Relaxed point defects in BaTm2O4 (Pnma)

Each is one defect in a periodic cell, named by the atoms that it adds and removes. Nearby atoms may have rearranged, and its site needn't be the most stable one. Unless it was free, the lattice is the bulk crystal's, which may come from another functional.

One interstitial H atom (Ba12HO48Tm24, charge +1), loosely relaxed in r2SCAN:
85
Lattice="0 -10.171 0 -10.3035 0 0 0 0 -11.9432" pbc="T T T"
O -9.141 -7.627 -11.734
O -9.136 -4.239 -11.738
O -9.141 -0.85 -11.734
O -5.856 -7.628 -11.053
O -5.855 -4.239 -11.075
O -5.856 -0.849 -11.053
Tm -0.809 -7.624 -10.652
Tm -0.809 -0.853 -10.652
Tm -4.397 -9.324 -10.623
Tm -4.387 -5.927 -10.639
Tm -0.799 -4.239 -10.642
Tm -4.386 -2.55 -10.639
Ba -7.762 -5.928 -10.166
Ba -7.762 -2.55 -10.166
Ba -7.76 -9.324 -10.142
O -2.996 -7.626 -10.09
O -2.983 -4.239 -10.09
O -2.996 -0.851 -10.09
O -0.214 -9.324 -9.36
O -0.184 -5.94 -9.338
O -0.182 -2.537 -9.338
O -5.347 -9.324 -8.556
O -5.337 -5.912 -8.585
O -5.337 -2.566 -8.585
Ba -2.637 -9.323 -7.781
O -8.129 -7.668 -7.771
Ba -2.589 -5.932 -7.761
O -8.139 -4.238 -7.806
Ba -2.587 -2.545 -7.762
O -8.128 -0.806 -7.765
Tm -9.633 -9.323 -7.331
Tm -5.925 -7.554 -7.341
Tm -9.538 -5.934 -7.285
Tm -5.954 -4.239 -7.257
Tm -9.537 -2.542 -7.284
Tm -5.923 -0.924 -7.341
O -0.693 -4.238 -6.85
O -0.722 -7.628 -6.841
O -0.721 -0.849 -6.841
O -4.039 -7.67 -6.174
O -3.986 -4.239 -6.173
O -4.038 -0.808 -6.175
H -7.354 -9.334 -6.087
O -6.429 -9.323 -5.794
O -6.318 -5.939 -5.785
O -6.317 -2.538 -5.785
O -9.507 -9.324 -5.114
O -9.59 -5.934 -5.085
O -9.59 -2.543 -5.085
Tm -4.355 -5.936 -4.682
Tm -0.754 -4.238 -4.655
Tm -4.354 -2.542 -4.682
Tm -4.268 -9.325 -4.641
Tm -0.726 -7.618 -4.648
Tm -0.726 -0.859 -4.649
O -2.157 -5.951 -4.155
Ba -7.696 -4.239 -4.19
O -2.157 -2.525 -4.155
O -2.154 -9.324 -4.133
Ba -7.71 -7.577 -4.079
Ba -7.709 -0.901 -4.076
O -4.962 -7.644 -3.385
O -4.965 -4.239 -3.389
O -4.962 -0.833 -3.385
O -10.099 -7.629 -2.594
O -10.115 -4.239 -2.596
O -10.099 -0.848 -2.594
O -7.308 -9.324 -1.828
Ba -2.533 -7.626 -1.789
O -7.313 -5.938 -1.836
Ba -2.542 -4.238 -1.802
O -7.313 -2.539 -1.836
Ba -2.533 -0.851 -1.789
Tm -9.5 -9.324 -1.27
Tm -5.889 -7.633 -1.3
Tm -9.51 -5.927 -1.279
Tm -5.902 -4.239 -1.325
Tm -9.51 -2.55 -1.279
Tm -5.888 -0.845 -1.3
O -4.435 -9.324 -0.874
O -4.437 -5.936 -0.89
O -4.437 -2.541 -0.889
O -1.171 -9.324 -0.203
O -1.173 -5.929 -0.198
O -1.173 -2.548 -0.198

One interstitial H atom (Ba12HO48Tm24, charge -1), loosely relaxed in r2SCAN:
85
Lattice="0 -10.171 0 -10.3035 0 0 0 0 -11.9432" pbc="T T T"
O -9.118 -7.632 -11.749
O -9.117 -4.254 -11.749
O -9.183 -0.858 -11.736
H -3.202 -0.858 -11.665
O -5.833 -7.654 -11.066
O -5.834 -4.23 -11.068
O -5.836 -0.859 -11.08
Tm -4.297 -9.413 -10.672
Tm -0.787 -7.64 -10.654
Tm -0.787 -4.245 -10.654
Tm -4.303 -2.482 -10.674
Tm -0.959 -0.858 -10.656
Tm -4.395 -5.943 -10.636
Ba -7.738 -9.341 -10.171
Ba -7.742 -5.943 -10.161
Ba -7.739 -2.542 -10.168
O -2.974 -7.64 -10.117
O -2.973 -4.246 -10.118
O -2.953 -0.854 -9.525
O -0.196 -9.336 -9.361
O -0.197 -2.55 -9.36
O -0.174 -5.943 -9.35
O -5.358 -9.32 -8.597
O -5.335 -5.944 -8.578
O -5.358 -2.566 -8.595
O -8.136 -7.642 -7.842
Ba -2.598 -5.938 -7.782
O -8.135 -4.243 -7.842
O -8.132 -0.857 -7.827
Ba -2.598 -9.301 -7.702
Ba -2.598 -2.586 -7.704
Tm -9.55 -9.336 -7.318
Tm -5.955 -7.644 -7.287
Tm -9.529 -5.942 -7.292
Tm -5.954 -4.243 -7.287
Tm -9.55 -2.55 -7.316
Tm -5.924 -0.857 -7.308
O -0.672 -7.614 -6.851
O -0.672 -4.271 -6.85
O -0.682 -0.858 -6.848
O -4.012 -7.613 -6.173
O -4.012 -4.272 -6.171
O -4.001 -0.858 -6.162
O -6.321 -9.333 -5.786
O -6.345 -5.943 -5.781
O -6.321 -2.553 -5.786
O -9.586 -9.333 -5.105
O -9.572 -5.943 -5.086
O -9.584 -2.552 -5.104
Tm -4.365 -9.325 -4.694
Tm -0.734 -7.635 -4.658
Tm -4.365 -5.944 -4.692
Tm -0.734 -4.25 -4.658
Tm -4.364 -2.561 -4.694
Tm -0.74 -0.858 -4.671
O -2.158 -9.314 -4.19
Ba -7.691 -7.643 -4.175
Ba -7.691 -4.244 -4.174
O -2.159 -2.572 -4.188
Ba -7.694 -0.855 -4.19
O -2.156 -5.943 -4.147
O -4.982 -7.634 -3.394
O -4.983 -4.253 -3.394
O -4.967 -0.857 -3.4
O -10.11 -7.645 -2.601
O -10.11 -4.242 -2.602
O -10.108 -0.857 -2.608
O -7.329 -5.945 -1.865
Ba -2.542 -0.859 -1.885
O -7.32 -9.348 -1.839
Ba -2.55 -7.638 -1.803
Ba -2.549 -4.247 -1.804
O -7.321 -2.538 -1.84
Tm -9.508 -9.345 -1.276
Tm -5.912 -7.642 -1.313
Tm -9.503 -5.943 -1.302
Tm -5.914 -4.247 -1.315
Tm -9.51 -2.541 -1.277
Tm -5.869 -0.858 -1.336
O -4.473 -9.275 -0.951
O -4.476 -2.614 -0.953
O -4.444 -5.943 -0.894
O -1.172 -9.3 -0.206
O -1.161 -5.943 -0.214
O -1.171 -2.587 -0.206

One interstitial H atom (Ba24HO96Tm48, atomic moments summing to 0.7 μB), relaxed in r2SCAN:
169
Lattice="-10.3035 -10.171 0 10.3035 -10.171 0 0 -10.171 11.9432" pbc="T T T"
O 1.17 -17.799 0.202
O 1.173 -14.411 0.2
O -9.137 -11.018 0.204
O 1.166 -11.018 0.21
O 1.173 -7.626 0.2
O 1.17 -4.238 0.202
H -3.052 -11.018 0.553
O -5.854 -14.403 0.882
O 4.446 -14.409 0.879
O -5.844 -11.019 0.881
O 4.444 -11.019 0.879
O -5.855 -7.634 0.882
O 4.445 -7.628 0.879
Tm -0.801 -17.799 1.286
Tm -4.398 -16.11 1.313
Tm -0.796 -14.408 1.287
Tm -4.418 -12.737 1.309
Tm 5.905 -12.712 1.314
Tm -0.778 -11.019 1.283
Tm 9.499 -11.019 1.286
Tm -4.419 -9.3 1.309
Tm 5.905 -9.326 1.314
Tm -0.796 -7.63 1.287
Tm -4.398 -5.927 1.313
Tm -0.801 -4.239 1.286
O -2.992 -17.8 1.842
Ba 2.544 -16.106 1.79
O -2.993 -14.404 1.83
O 7.312 -14.409 1.841
Ba -7.765 -12.71 1.793
Ba 2.547 -12.717 1.794
O 7.312 -11.019 1.843
Ba -7.766 -9.327 1.793
Ba 2.547 -9.32 1.794
O -2.994 -7.633 1.831
Ba 2.544 -5.931 1.79
O -2.977 -11.019 2.125
O -0.193 -19.495 2.593
O -0.193 -16.105 2.595
O -0.18 -12.714 2.59
O -0.18 -9.323 2.59
O -0.194 -5.932 2.595
O -0.193 -2.543 2.593
O -5.345 -16.103 3.37
O 4.958 -16.105 3.37
O -5.36 -12.722 3.366
O 4.959 -12.715 3.371
O -5.361 -9.314 3.366
O 4.958 -9.323 3.371
O 2.159 -21.189 4.125
O 2.158 -17.799 4.123
O -8.145 -14.409 4.123
O 2.162 -14.411 4.124
O 2.163 -11.019 4.125
O 2.162 -7.627 4.124
Ba -2.609 -19.496 4.177
Ba -2.61 -16.105 4.175
Ba 7.693 -16.106 4.175
Ba -2.606 -12.729 4.21
Ba 7.695 -12.716 4.177
Ba -2.606 -9.311 4.211
Tm 0.752 -22.886 4.653
Tm 0.751 -19.494 4.653
Tm -5.953 -17.798 4.677
Tm 4.347 -17.798 4.68
Tm 0.752 -16.105 4.654
Tm -5.956 -14.409 4.68
Tm 4.351 -14.41 4.677
Tm 0.756 -12.714 4.653
Tm -5.949 -11.018 4.673
Tm 4.35 -11.019 4.677
Tm 0.755 -9.324 4.653
Tm 0.753 -5.933 4.654
O -0.708 -21.19 5.085
O -0.71 -17.799 5.088
O -0.7 -14.415 5.093
O 9.594 -14.411 5.088
O -0.701 -11.019 5.094
O -0.7 -7.624 5.093
O -3.986 -21.19 5.762
O -3.986 -17.797 5.762
O 6.311 -17.794 5.773
O -3.993 -14.415 5.773
O 6.318 -14.413 5.762
O -3.99 -11.019 5.772
O 3.984 -19.494 6.172
O -6.321 -16.105 6.172
O 3.982 -16.102 6.172
O -6.32 -12.712 6.172
O 3.985 -12.713 6.168
O 3.984 -9.323 6.168
O 0.71 -22.884 6.848
O 0.709 -19.494 6.848
O -9.592 -16.101 6.851
O 0.712 -16.106 6.851
O 0.714 -12.714 6.852
O 0.713 -9.322 6.852
Tm -0.75 -24.581 7.286
Tm -0.747 -21.189 7.279
Tm -4.353 -19.491 7.251
Tm 5.949 -19.494 7.262
Tm -0.751 -17.798 7.286
Tm -4.351 -16.104 7.259
Tm 5.952 -16.105 7.26
Tm -0.746 -14.411 7.289
Tm -4.354 -12.714 7.263
Tm 5.951 -12.717 7.252
Tm -0.744 -11.018 7.288
Tm -0.747 -7.626 7.289
O -2.16 -22.891 7.795
Ba 2.609 -21.188 7.758
O -2.16 -19.489 7.795
Ba -7.694 -17.798 7.757
Ba 2.609 -17.797 7.763
O -2.159 -16.104 7.812
O 8.144 -16.104 7.813
Ba -7.694 -14.408 7.763
Ba 2.61 -14.407 7.757
O -2.159 -12.715 7.806
Ba 2.613 -11.017 7.766
O -2.159 -9.323 7.805
O -4.954 -21.19 8.559
O 5.345 -21.19 8.569
O -4.963 -17.798 8.559
O 5.344 -17.8 8.569
O -4.959 -14.409 8.568
O 5.341 -14.41 8.559
O 0.196 -27.971 9.345
O 0.195 -24.577 9.345
O 0.201 -21.19 9.341
O 0.194 -17.802 9.345
O 0.196 -14.409 9.345
O 0.194 -11.019 9.346
O 2.994 -22.883 10.099
Ba -2.535 -21.19 10.095
Ba 7.762 -21.19 10.146
O -7.314 -19.498 10.094
O 2.993 -19.495 10.099
Ba 7.761 -17.795 10.145
O -7.314 -16.099 10.093
O 2.989 -16.108 10.093
Ba -2.541 -14.414 10.145
O 2.99 -12.71 10.093
Ba -2.545 -24.577 10.154
Ba -2.546 -17.803 10.154
Tm 4.401 -24.579 10.625
Tm -5.89 -21.19 10.622
Tm 4.401 -21.19 10.626
Tm -5.909 -17.799 10.619
Tm 4.4 -17.8 10.625
Tm 4.395 -14.409 10.618
Tm 0.801 -26.275 10.651
Tm 0.805 -22.886 10.65
Tm -9.499 -19.495 10.651
Tm 0.805 -19.493 10.65
Tm 0.801 -16.104 10.651
Tm 0.804 -12.713 10.65
O -4.462 -22.912 11.044
O -4.463 -19.468 11.044
O 5.862 -22.885 11.06
O 5.862 -19.494 11.06
O -4.445 -16.104 11.061
O 5.859 -16.104 11.061
O -1.166 -26.275 11.738
O -1.154 -22.888 11.743
O -1.154 -19.491 11.742
O 9.137 -19.494 11.737
O -1.167 -16.105 11.738
O -1.167 -12.715 11.737
